Computed properties of V8Au2AlSiB4 (Imm2)

This crystal was modelled from V4AuAlC2 (P-6m2; itself a constructed crystal) by replacing C by B, then replacing 50% of the Al by Si in an ordered pattern.

Method
r2SCAN: meta-GGA DFT (our DFT code), gave the structure
HSE06: hybrid DFT (our DFT code), relaxed for itself
PBEsol: plane-wave DFT (our DFT code), relaxed for itself

Computing times, on virtual CPUs of a shared AMD EPYC server
Method | k-points | One run
r2SCAN (our DFT code) | 10×10×10 | 3 min on 4 CPUs
r2SCAN (VASP) | 10×10×10 | not given
PBEsol (our DFT code) | 10×10×10 | 3.4 min on 2 CPUs
r2SCAN+D3(BJ) (our DFT code) | 10×10×10 | 3.2 min on 2 CPUs
HSE06 (our DFT code) | 10×10×10 | 4.7 min on 16 CPUs
One run is the wall time to compute the 16-atom cell from scratch, at fixed geometry with those k-points, plus any analysis of its bands, orbitals and charges, which differs between methods.

HSE06 tends to make a metal's bands too wide and its moments too large, so a GGA is often nearer to measurement. The density of states is a broadened average over interpolated bands, and can be 20% or more from the value at the Fermi level itself.

Structure
{"space_group": "Imm2 (No. 44)", "abc_angstrom": [2.965, 26.139, 5.126], "angles": [90, 90, 90], "sites": [["B", "4d", 0, 0.1222, 0.332], ["B", "4d", 0, 0.3789, 0.3344], ["Si", "2b", 0.5, 0, 0.1735], ["Al", "2a", 0, 0, 0.66], ["V", "4d", 0, 0.4226, 0.996], ["V", "4d", 0, 0.0755, 0.0036], ["V", "4d", 0, 0.3339, 0.6651], ["V", "4d", 0, 0.1656, 0.6685], ["Au", "4d", 0, 0.2503, 0.0003]]}

Properties
Method | Formation energy (eV/atom) | Volume per atom (Å³) | Density of states within 0.4 eV of E_F (states/eV per atom)
r2SCAN | −0.338 | 12.41 | 0.49
HSE06 | −0.381 | 12.20 | 0.33
PBEsol | −0.330 | 12.21 | 0.53

It has no band gap in r2SCAN, and the states at the Fermi level are mainly V d. It has none in HSE06 either.

Stability
At 0 K, the machine-learned potential MACE-MPA-0 finds no imaginary vibration in a supercell of 64 atoms.